Relaxed structures: Cmc21 BaZnF4(010) on Cm ScAl3N4(010) [wurtzite (11-20)]

5 cells of BaZnF4(010) on 2 of ScAl3N4(010), with [001] along [001]; the film is strained by −3.0% and −4.0% in the plane and +3.9% along its normal. The learned potential PET-MAD placed the film on the substrate, for up to three pairs of terminations. DFT then relaxed up to 6 Å on each side of the interface, with the rest of the substrate held and the rest of the film rigid, and the same atoms of each slab alone.

The interface (72 Al, 30 Ba, 120 F, 96 N, 24 Sc and 30 Zn atoms), relaxed in r2SCAN+rVV10:
372
Lattice="5.592 0 0 0.0007 20.2223 0 0 0 56" pbc="T T F"
Sc 2.716 4.989 7.585
Sc 2.717 15.1 7.585
N 4.553 9.406 7.666
N 4.553 19.517 7.666
N 4.642 4.471 7.869
N 2.779 6.927 7.946
N 4.642 14.582 7.869
N 2.779 17.038 7.946
Al 3.014 0.13 8.035
N 2.857 1.934 7.951
Al 3.014 10.241 8.035
N 2.858 12.045 7.951
Al 4.407 7.66 8.07
Al 4.408 17.771 8.07
Al 4.484 2.709 8.162
Al 4.484 12.82 8.162
N 1.727 4.414 9.28
Sc 0.026 10.06 9.261
N 1.728 14.525 9.28
Sc 0.026 20.172 9.261
Al 1.829 2.548 9.406
Al 5.574 5.096 9.358
N 0.002 7.06 9.413
Al 1.869 7.601 9.401
N 2.005 9.515 9.399
Al 1.83 12.659 9.406
Al 5.574 15.207 9.358
N 0.002 17.171 9.413
Al 1.869 17.712 9.401
N 2.005 19.626 9.399
N 0.006 2.033 9.457
N 0.006 12.145 9.457
Sc 2.772 5.04 10.937
N 4.581 9.48 10.938
Sc 2.773 15.152 10.937
N 4.581 19.592 10.938
Al 2.841 0.035 11.006
N 2.82 2.008 11.01
Al 4.686 2.615 11.047
N 4.776 4.523 11.002
N 2.784 7.117 11.025
Al 4.636 7.603 11.031
Al 2.841 10.146 11.006
N 2.82 12.119 11.01
Al 4.686 12.726 11.047
N 4.776 14.634 11.002
N 2.784 17.228 11.025
Al 4.636 17.714 11.031
Sc 0.001 -0.002 12.591
N 0.002 2.079 12.591
Al 1.863 2.544 12.591
N 1.758 4.414 12.591
Al 0.037 5.108 12.591
N 0.039 7.068 12.591
Al 1.907 7.681 12.591
N 1.998 9.583 12.591
Sc 0.002 10.11 12.591
N 0.003 12.19 12.591
Al 1.863 12.656 12.591
N 1.758 14.525 12.591
Al 0.037 15.219 12.591
N 0.04 17.179 12.591
Al 1.907 17.792 12.591
N 1.998 19.694 12.591
Al 2.833 0.052 14.192
N 2.835 2.012 14.192
Al 4.702 2.625 14.192
N 4.794 4.527 14.192
Sc 2.797 5.054 14.192
N 2.799 7.134 14.192
Al 4.659 7.6 14.192
N 4.554 9.47 14.192
Al 2.833 10.163 14.192
N 2.835 12.123 14.192
Al 4.703 12.736 14.192
N 4.794 14.639 14.192
Sc 2.798 15.165 14.192
N 2.799 17.245 14.192
Al 4.659 17.711 14.192
N 4.555 19.581 14.192
Sc 0.001 -0.002 15.793
N 0.002 2.079 15.793
Al 1.863 2.544 15.793
N 1.758 4.414 15.793
Al 0.037 5.108 15.793
N 0.039 7.068 15.793
Al 1.907 7.681 15.793
N 1.998 9.583 15.793
Sc 0.002 10.11 15.793
N 0.003 12.19 15.793
Al 1.863 12.656 15.793
N 1.758 14.525 15.793
Al 0.037 15.219 15.793
N 0.04 17.179 15.793
Al 1.907 17.792 15.793
N 1.998 19.694 15.793
Al 2.833 0.052 17.394
N 2.835 2.012 17.394
Al 4.702 2.625 17.394
N 4.794 4.527 17.394
Sc 2.797 5.054 17.394
N 2.799 7.134 17.394
Al 4.659 7.6 17.394
N 4.554 9.47 17.394
Al 2.833 10.163 17.394
N 2.835 12.123 17.394
Al 4.703 12.736 17.394
N 4.794 14.639 17.394
Sc 2.798 15.165 17.394
N 2.799 17.245 17.394
Al 4.659 17.711 17.394
N 4.555 19.581 17.394
Sc 0.001 -0.002 18.994
N 0.002 2.079 18.994
Al 1.863 2.544 18.994
N 1.758 4.414 18.994
Al 0.037 5.108 18.994
N 0.039 7.068 18.994
Al 1.907 7.681 18.994
N 1.998 9.583 18.994
Sc 0.002 10.11 18.994
N 0.003 12.19 18.994
Al 1.863 12.656 18.994
N 1.758 14.525 18.994
Al 0.037 15.219 18.994
N 0.04 17.179 18.994
Al 1.907 17.792 18.994
N 1.998 19.694 18.994
Al 2.828 0.038 20.601
N 2.826 2.012 20.574
Al 4.691 2.607 20.574
N 4.792 4.52 20.602
Sc 2.796 5.025 20.618
N 2.813 7.106 20.558
Al 4.66 7.615 20.578
N 4.578 9.488 20.641
Al 2.838 10.174 20.607
N 2.827 12.132 20.602
Al 4.699 12.725 20.583
N 4.785 14.634 20.585
Sc 2.791 15.154 20.614
N 2.794 17.231 20.587
Al 4.648 17.725 20.584
N 4.566 19.601 20.622
N 5.565 2.043 22.148
Al 1.819 2.521 22.119
Al 1.899 7.663 22.09
N 5.584 12.162 22.147
Al 0.039 5.083 22.207
N 0.029 7.06 22.17
N 2.002 9.56 22.199
Al 1.84 12.658 22.204
Al 0.034 15.233 22.157
N 0 17.196 22.173
Al 1.879 17.779 22.178
N 1.98 19.683 22.183
N 1.773 4.399 22.257
Sc 5.587 10.097 22.31
N 1.767 14.546 22.257
Sc 5.568 20.181 22.293
N 2.774 1.985 23.72
Al 4.627 2.549 23.739
N 2.775 7.039 23.708
Al 2.756 0.01 23.845
N 4.815 4.459 23.818
Al 4.593 7.572 23.757
N 2.814 12.12 23.815
Al 4.685 12.668 23.772
N 4.798 14.575 23.755
N 2.765 17.229 23.79
Al 4.599 17.749 23.808
Sc 2.828 4.961 23.91
Al 2.809 10.165 23.858
Sc 2.839 15.155 23.878
N 4.506 19.613 23.941
N 4.537 9.426 23.957
Al 1.531 7.793 24.828
Al 1.561 2.578 24.999
Al 0.245 15.346 25.053
N 0.011 6.911 25.241
N 0.023 12.015 25.191
N 0.017 17.113 25.22
N 5.493 1.988 25.257
Al 0.189 5.052 25.348
N 1.874 9.47 25.325
Al 1.691 12.696 25.305
Al 1.711 17.856 25.259
N 1.814 19.692 25.35
N 1.786 14.543 25.526
Sc 5.495 0.025 25.646
N 1.865 4.273 25.59
Sc 5.551 10.11 25.641
F 2.203 17.316 26.933
F 4.979 4.824 26.968
F 2.215 12.321 26.997
Ba 3.576 7.039 27.263
F 4.824 0.417 27.645
F 4.938 9.351 27.566
Ba 3.153 14.961 27.725
Ba 3.391 3.024 27.911
F 4.67 12.92 28.005
F 4.597 17.074 28.088
F 1.933 0.984 28.182
F 2.13 5.234 28.441
F 2.102 8.703 28.447
Ba 3.121 19.05 28.675
Ba 3.271 10.934 28.837
F 0.72 14.999 28.757
F 0.346 2.961 29.01
F 5.513 6.903 29.055
Zn 0.524 13.04 29.194
Zn 0.475 16.935 29.235
Zn 0.348 0.934 29.273
Zn 0.43 4.975 29.283
Zn 0.407 8.838 29.302
F 0.592 11.01 29.458
F 0.498 18.978 29.526
F 2.305 13.164 30.035
F 4.23 4.69 30.1
F 2.259 16.878 30.075
F 4.165 0.931 30.182
F 4.33 9.055 30.339
F 5.06 13.189 30.821
F 5.044 16.663 30.853
F 1.299 0.896 31.028
F 1.275 4.926 31.077
F 1.331 8.878 31.079
F 3.136 18.998 31.649
F 3.075 11.049 31.691
Zn 3.177 4.894 31.803
Zn 3.236 13.049 31.843
Zn 3.243 16.969 31.834
Zn 3.135 0.901 31.895
F 3.135 2.89 31.902
F 3.216 6.882 31.87
Zn 3.142 8.871 31.908
F 3.003 15.005 31.953
Ba 0.513 2.91 32.833
Ba 0.496 10.954 32.786
Ba 0.507 19.06 32.795
Ba 0.524 6.896 32.854
Ba 0.475 15.004 32.851
F 4.591 0.86 33.193
F 4.591 4.905 33.193
F 4.591 8.949 33.193
F 4.591 12.994 33.193
F 4.591 17.038 33.193
F 1.972 0.848 33.567
F 1.972 4.892 33.567
F 1.972 8.937 33.567
F 1.972 12.981 33.567
F 1.972 17.026 33.567
F 4.769 2.865 35.084
F 4.769 6.91 35.084
F 4.769 10.954 35.084
F 4.769 14.998 35.084
F 4.77 19.043 35.084
F 1.797 2.883 35.461
F 1.797 6.927 35.461
F 1.797 10.972 35.461
F 1.797 15.016 35.461
F 1.797 19.061 35.461
Ba 3.301 0.852 35.847
Ba 3.301 4.896 35.847
Ba 3.302 8.941 35.847
Ba 3.302 12.985 35.847
Ba 3.302 17.03 35.847
Zn 0.327 2.866 36.746
Zn 0.328 6.911 36.746
Zn 0.328 10.955 36.746
Zn 0.328 15 36.746
Zn 0.328 19.044 36.746
F 0.331 0.846 36.882
F 0.331 4.891 36.882
F 0.331 8.935 36.882
F 0.331 12.98 36.882
F 0.331 17.024 36.882
F 4.07 2.868 37.603
F 4.071 6.913 37.603
F 4.071 10.957 37.603
F 4.071 15.002 37.603
F 4.071 19.046 37.603
F 1.275 2.864 38.491
F 1.275 6.908 38.491
F 1.275 10.953 38.491
F 1.275 14.997 38.491
F 1.275 19.042 38.491
F 3.128 0.848 39.214
F 3.128 4.893 39.214
F 3.128 8.937 39.214
F 3.128 12.981 39.214
F 3.129 17.026 39.214
Zn 3.123 2.869 39.348
Zn 3.124 6.913 39.348
Zn 3.124 10.958 39.348
Zn 3.124 15.002 39.348
Zn 3.124 19.047 39.348
Ba 0.505 0.854 40.245
Ba 0.505 4.898 40.245
Ba 0.505 8.943 40.245
Ba 0.505 12.987 40.245
Ba 0.505 17.032 40.245
F 4.591 2.883 40.635
F 4.591 6.927 40.635
F 4.591 10.972 40.635
F 4.591 15.016 40.635
F 4.591 19.06 40.635
F 1.972 2.87 41.01
F 1.972 6.914 41.01
F 1.972 10.959 41.01
F 1.972 15.003 41.01
F 1.972 19.048 41.01
F 4.769 0.843 42.526
F 4.769 4.887 42.526
F 4.769 8.932 42.526
F 4.769 12.976 42.526
F 4.769 17.021 42.526
F 1.796 0.861 42.903
F 1.797 4.905 42.903
F 1.797 8.949 42.903
F 1.797 12.994 42.903
F 1.797 17.038 42.903
Ba 3.301 2.874 43.29
Ba 3.301 6.919 43.29
Ba 3.302 10.963 43.29
Ba 3.302 15.008 43.29
Ba 3.302 19.052 43.29
Zn 0.323 0.852 44.167
Zn 0.323 4.896 44.167
Zn 0.323 8.941 44.167
Zn 0.323 12.985 44.167
Zn 0.324 17.03 44.167
F 0.338 2.876 44.344
F 0.338 6.92 44.344
F 0.338 10.964 44.344
F 0.338 15.009 44.344
F 0.339 19.053 44.344
F 4.125 0.852 45.099
F 4.125 4.897 45.099
F 4.126 8.941 45.099
F 4.126 12.986 45.099
F 4.126 17.03 45.099
F 1.402 0.849 45.823
F 1.403 4.893 45.823
F 1.403 8.938 45.823
F 1.403 12.982 45.823
F 1.403 17.027 45.823
F 3.205 2.875 46.672
F 3.205 6.92 46.672
F 3.205 10.964 46.672
F 3.205 15.009 46.672
F 3.205 19.053 46.672
Zn 3.18 0.852 46.896
Zn 3.18 4.897 46.896
Zn 3.18 8.941 46.896
Zn 3.18 12.986 46.896
Zn 3.18 17.03 46.896
Ba 0.535 2.874 47.472
Ba 0.535 6.918 47.472
Ba 0.535 10.963 47.472
Ba 0.535 15.007 47.472
Ba 0.536 19.052 47.472
F 4.717 0.851 48.063
F 4.717 4.896 48.063
F 4.718 8.94 48.063
F 4.718 12.984 48.063
F 4.718 17.029 48.063
F 1.908 0.852 48.394
F 1.908 4.897 48.394
F 1.908 8.941 48.394
F 1.909 12.986 48.394
F 1.909 17.03 48.394

The strained slab of Cmc21 BaZnF4(010) alone (30 Ba, 120 F and 30 Zn atoms), relaxed in r2SCAN+rVV10:
180
Lattice="5.592 0 0 0.0007 20.2223 0 0 0 34.56" pbc="T T F"
F 4.689 0.868 6.934
F 4.687 4.91 6.937
F 4.688 8.954 6.935
F 4.689 13.001 6.935
F 4.688 17.042 6.934
F 1.913 0.866 7.256
F 1.914 4.91 7.257
F 1.914 8.954 7.257
F 1.914 13 7.255
F 1.915 17.042 7.256
Ba 3.317 2.888 7.866
Ba 3.317 6.932 7.866
Ba 3.318 10.978 7.861
Ba 3.318 15.022 7.869
Ba 3.319 19.067 7.86
Zn 0.377 0.867 8.422
Zn 0.376 4.91 8.422
Zn 0.376 8.954 8.421
Zn 0.377 12.999 8.422
Zn 0.377 17.044 8.422
F 0.404 2.889 8.657
F 0.405 6.933 8.657
F 0.406 10.977 8.652
F 0.404 15.021 8.66
F 0.406 19.067 8.652
F 4.204 0.861 9.512
F 4.204 4.907 9.513
F 4.205 8.954 9.512
F 4.206 12.994 9.513
F 4.204 17.044 9.513
F 1.339 0.865 10.213
F 1.34 4.91 10.212
F 1.338 8.956 10.212
F 1.339 12.999 10.212
F 1.34 17.044 10.213
F 3.135 2.886 10.977
F 3.136 6.933 10.978
F 3.135 10.976 10.98
F 3.136 15.02 10.977
F 3.135 19.065 10.98
Zn 3.118 0.865 11.168
Zn 3.119 4.91 11.167
Zn 3.118 8.954 11.167
Zn 3.119 12.998 11.167
Zn 3.119 17.043 11.168
Ba 0.494 2.888 11.998
Ba 0.493 6.933 11.998
Ba 0.494 10.976 11.999
Ba 0.494 15.021 11.998
Ba 0.494 19.066 11.999
F 4.594 0.87 12.425
F 4.594 4.915 12.425
F 4.595 8.959 12.425
F 4.595 13.004 12.425
F 4.595 17.048 12.425
F 1.975 0.858 12.8
F 1.975 4.902 12.8
F 1.975 8.947 12.8
F 1.976 12.991 12.8
F 1.976 17.035 12.8
F 4.772 2.875 14.316
F 4.773 6.92 14.316
F 4.773 10.964 14.316
F 4.773 15.008 14.316
F 4.773 19.053 14.316
F 1.8 2.893 14.693
F 1.8 6.937 14.693
F 1.8 10.982 14.693
F 1.8 15.026 14.693
F 1.8 19.071 14.693
Ba 3.305 0.862 15.08
Ba 3.305 4.906 15.08
Ba 3.305 8.951 15.08
Ba 3.305 12.995 15.08
Ba 3.305 17.04 15.08
Zn 0.331 2.876 15.979
Zn 0.331 6.921 15.979
Zn 0.331 10.965 15.979
Zn 0.331 15.01 15.979
Zn 0.331 19.054 15.979
F 0.334 0.856 16.114
F 0.334 4.901 16.114
F 0.334 8.945 16.114
F 0.334 12.99 16.114
F 0.334 17.034 16.114
F 4.074 2.878 16.835
F 4.074 6.923 16.835
F 4.074 10.967 16.835
F 4.074 15.012 16.835
F 4.074 19.056 16.835
F 1.278 2.874 17.723
F 1.278 6.918 17.723
F 1.278 10.963 17.723
F 1.278 15.007 17.723
F 1.279 19.052 17.723
F 3.131 0.858 18.446
F 3.132 4.902 18.446
F 3.132 8.947 18.446
F 3.132 12.991 18.446
F 3.132 17.036 18.446
Zn 3.127 2.879 18.58
Zn 3.127 6.923 18.58
Zn 3.127 10.968 18.58
Zn 3.127 15.012 18.58
Zn 3.127 19.057 18.58
Ba 0.508 0.864 19.477
Ba 0.508 4.908 19.477
Ba 0.508 8.953 19.477
Ba 0.509 12.997 19.477
Ba 0.509 17.042 19.477
F 4.594 2.893 19.868
F 4.595 6.937 19.868
F 4.595 10.982 19.868
F 4.595 15.026 19.868
F 4.595 19.07 19.868
F 1.975 2.88 20.242
F 1.975 6.924 20.242
F 1.976 10.969 20.242
F 1.976 15.013 20.242
F 1.976 19.058 20.242
F 4.772 0.853 21.759
F 4.772 4.897 21.759
F 4.773 8.942 21.759
F 4.773 12.986 21.759
F 4.773 17.031 21.759
F 1.8 0.871 22.136
F 1.8 4.915 22.136
F 1.8 8.959 22.136
F 1.8 13.004 22.136
F 1.8 17.048 22.136
Ba 3.305 2.884 22.522
Ba 3.305 6.929 22.522
Ba 3.305 10.973 22.522
Ba 3.305 15.018 22.522
Ba 3.305 19.062 22.522
Zn 0.326 0.862 23.399
Zn 0.327 4.907 23.399
Zn 0.327 8.951 23.399
Zn 0.327 12.995 23.399
Zn 0.327 17.04 23.399
F 0.341 2.885 23.576
F 0.342 6.93 23.576
F 0.342 10.974 23.576
F 0.342 15.019 23.576
F 0.342 19.063 23.576
F 4.129 0.862 24.331
F 4.129 4.907 24.331
F 4.129 8.951 24.331
F 4.129 12.996 24.331
F 4.129 17.04 24.331
F 1.406 0.859 25.055
F 1.406 4.903 25.055
F 1.406 8.948 25.055
F 1.406 12.992 25.055
F 1.406 17.037 25.055
F 3.208 2.885 25.904
F 3.208 6.93 25.904
F 3.209 10.974 25.904
F 3.209 15.019 25.904
F 3.209 19.063 25.904
Zn 3.183 0.862 26.128
Zn 3.183 4.907 26.128
Zn 3.183 8.951 26.128
Zn 3.183 12.996 26.128
Zn 3.184 17.04 26.128
Ba 0.538 2.884 26.704
Ba 0.539 6.928 26.704
Ba 0.539 10.973 26.704
Ba 0.539 15.017 26.704
Ba 0.539 19.062 26.704
F 4.721 0.861 27.295
F 4.721 4.905 27.295
F 4.721 8.95 27.295
F 4.721 12.994 27.295
F 4.721 17.039 27.295
F 1.911 0.862 27.626
F 1.912 4.907 27.626
F 1.912 8.951 27.626
F 1.912 12.996 27.626
F 1.912 17.04 27.626
